Relaxed surfaces of ZrGa2 (I41/amd)

Miller indices refer to the conventional cell with roughly a = 4.1 Å, c = 26.0 Å. A slab's termination, or an adsorbate's site, needn't be the most stable one. Unless it was free, the lattice is the bulk crystal's, which may come from another functional.

A (001) slab (8 Ga and 4 Zr atoms), relaxed in r2SCAN+rVV10:
12
Lattice="4.0481 0 0 0 4.0481 0 0 0 25.9416" pbc="T T F"
Ga 0 3.036 7.574
Zr 2.024 1.012 7.869
Ga 0 1.012 9.753
Ga 2.024 3.036 9.76
Zr 2.024 1.012 11.696
Ga 0 3.036 12.023
Ga 2.024 3.036 13.919
Zr 0 1.012 14.246
Ga 2.024 1.012 16.189
Ga 0 3.036 16.181
Zr 0 1.012 18.072
Ga 2.024 3.036 18.368

A (116) slab (40 Ga and 20 Zr atoms), relaxed in r2SCAN+rVV10:
60
Lattice="5.7249 0 0 0 15.4217 0 0 0 24.7525" pbc="T T F"
Ga 2.225 3.433 7.447
Ga 3.648 5.934 7.369
Ga 3.5 11.144 7.447
Ga 2.077 13.645 7.369
Ga 0.885 5.909 7.455
Ga 4.84 13.62 7.455
Ga 0.591 0.925 7.579
Ga 5.134 8.636 7.579
Zr 3.456 0.686 7.655
Zr 2.269 8.397 7.655
Zr 5.059 3.532 7.82
Zr 0.666 11.243 7.82
Ga 4.987 1.697 9.938
Ga 3.5 4.468 9.918
Zr 5.064 6.81 9.889
Ga 0.738 9.408 9.938
Ga 2.225 12.179 9.918
Zr 0.661 14.521 9.889
Ga 0.713 4.4 9.994
Ga 5.011 12.111 9.994
Zr 2.103 1.986 10.126
Ga 2.195 7.044 10.072
Zr 3.622 9.697 10.126
Ga 3.53 14.755 10.072
Ga 2.144 0.12 12.321
Ga 3.617 2.812 12.316
Zr 2.142 5.208 12.275
Ga 3.581 7.831 12.321
Ga 2.108 10.523 12.316
Zr 3.583 12.919 12.275
Ga 0.755 2.787 12.437
Ga 5.006 5.479 12.431
Ga 4.97 10.498 12.437
Ga 0.719 13.19 12.431
Zr 5.005 0.391 12.478
Zr 0.72 8.102 12.478
Zr 4.965 3.613 14.627
Zr 0.76 11.324 14.627
Ga 0.667 6.266 14.68
Ga 5.058 13.977 14.68
Ga 0.637 1.132 14.835
Ga 3.576 1.2 14.759
Ga 2.124 3.902 14.814
Ga 5.088 8.843 14.835
Ga 2.149 8.91 14.759
Ga 3.601 11.613 14.814
Zr 3.524 6.5 14.864
Zr 2.201 14.211 14.864
Zr 2.197 2.067 16.933
Zr 3.528 9.778 16.933
Zr 0.594 4.913 17.097
Zr 5.131 12.624 17.097
Ga 3.454 4.674 17.173
Ga 2.271 12.385 17.173
Ga 5.088 2.166 17.305
Ga 1.978 7.401 17.297
Ga 0.637 9.877 17.305
Ga 3.747 15.112 17.297
Ga 4.939 7.376 17.384
Ga 0.786 15.087 17.384

A (118) slab (40 Ga and 20 Zr atoms), relaxed in r2SCAN+rVV10:
60
Lattice="5.7249 0 0 2.8625 17.1809 0 0 0 25.493" pbc="T T F"
Ga 3.548 2.46 7.538
Zr 0.667 2.394 7.84
Ga 2.101 4.791 7.77
Ga 4.901 4.839 7.784
Zr 3.448 7.192 8.341
Ga 6.297 7.402 8.279
Ga 2.218 9.91 8.547
Ga 6.563 12.345 8.819
Ga 3.619 12.373 8.774
Zr 5.049 9.943 8.917
Zr 7.949 14.751 9.348
Ga 5.122 15.018 9.312
Ga 0.68 0.17 9.514
Zr 3.554 0.469 9.77
Ga 2.162 2.923 10.047
Ga 4.948 2.897 10.051
Zr 6.377 5.275 10.332
Ga 3.525 5.488 10.529
Ga 4.97 7.851 10.757
Zr 2.081 8.099 10.982
Ga 6.461 10.533 11.161
Ga 3.527 10.555 11.163
Zr 5.045 12.91 11.388
Ga 7.901 13.101 11.579
Ga 6.448 15.483 11.731
Zr 3.606 15.723 11.942
Ga 2.15 0.937 12.119
Ga 5.031 0.945 12.155
Zr 3.587 3.342 12.424
Ga 0.715 3.608 12.64
Ga 2.148 5.943 12.853
Zr 5.001 6.208 13.069
Ga 3.557 8.605 13.338
Ga 6.438 8.614 13.374
Zr 2.119 11.008 13.551
Ga 5.001 11.249 13.762
Ga 3.549 13.63 13.914
Zr 6.405 13.821 14.105
Ga 4.989 16.199 14.332
Ga 7.923 16.177 14.33
Zr 0.781 1.451 14.511
Ga 3.617 1.7 14.736
Ga 5.062 4.063 14.964
Zr 2.211 4.275 15.161
Ga 6.425 6.628 15.446
Ga 3.639 6.653 15.442
Zr 5.034 9.082 15.723
Ga 2.183 9.38 15.979
Zr 3.501 11.98 16.145
Ga 6.328 11.713 16.181
Zr 6.4 16.789 16.576
Ga 4.886 14.386 16.674
Ga 7.831 14.359 16.719
Ga 3.507 16.821 16.946
Ga 2.29 2.149 17.214
Zr 5.14 2.359 17.152
Ga 3.686 4.711 17.709
Ga 6.486 4.76 17.723
Zr 2.195 7.157 17.653
Ga 5.039 7.091 17.955

A (114) slab (32 Ga and 16 Zr atoms), relaxed in r2SCAN+rVV10:
48
Lattice="5.7249 0 0 2.8625 14.0307 0 0 0 25.4425" pbc="T T F"
Ga 2.185 4.579 7.808
Ga 6.824 7.008 7.873
Zr 4.992 4.891 8.155
Ga 0.648 2.364 8.323
Zr 3.521 2.093 8.484
Ga 7.775 13.629 8.634
Ga 5.01 13.665 8.61
Ga 6.415 11.191 9.01
Zr 3.603 11.384 9.441
Ga 2.221 8.895 9.452
Zr 5.088 8.448 9.572
Ga 3.264 6.297 9.789
Ga 6.211 6.006 10.341
Ga 4.997 3.455 10.549
Zr 2.108 3.764 10.69
Zr 0.668 0.917 10.903
Ga 3.545 1.152 11.097
Ga 5.095 12.647 11.396
Ga 7.871 12.601 11.396
Ga 3.623 9.92 11.804
Zr 6.506 10.234 11.866
Zr 2.156 7.344 12.156
Ga 5.021 7.646 12.287
Ga 3.72 5.029 12.553
Ga 6.582 4.922 12.89
Ga 2.158 2.305 13.155
Zr 5.019 2.607 13.287
Ga 0.761 0.03 13.638
Zr 6.506 13.747 13.577
Ga 5.095 11.334 14.046
Ga 7.871 11.38 14.047
Ga 6.407 8.799 14.345
Zr 3.53 9.033 14.539
Zr 4.97 6.186 14.752
Ga 2.134 6.495 14.893
Ga 3.348 3.944 15.101
Ga 6.126 3.653 15.653
Zr 2.226 1.503 15.871
Ga 5.083 1.056 15.991
Zr 3.603 12.597 16.001
Ga 6.415 12.79 16.432
Ga 5.01 10.316 16.833
Ga 7.775 10.352 16.808
Zr 6.384 7.857 16.958
Ga 3.511 7.586 17.119
Zr 2.129 5.059 17.287
Ga 3.962 2.942 17.57
Ga 5.048 5.371 17.635
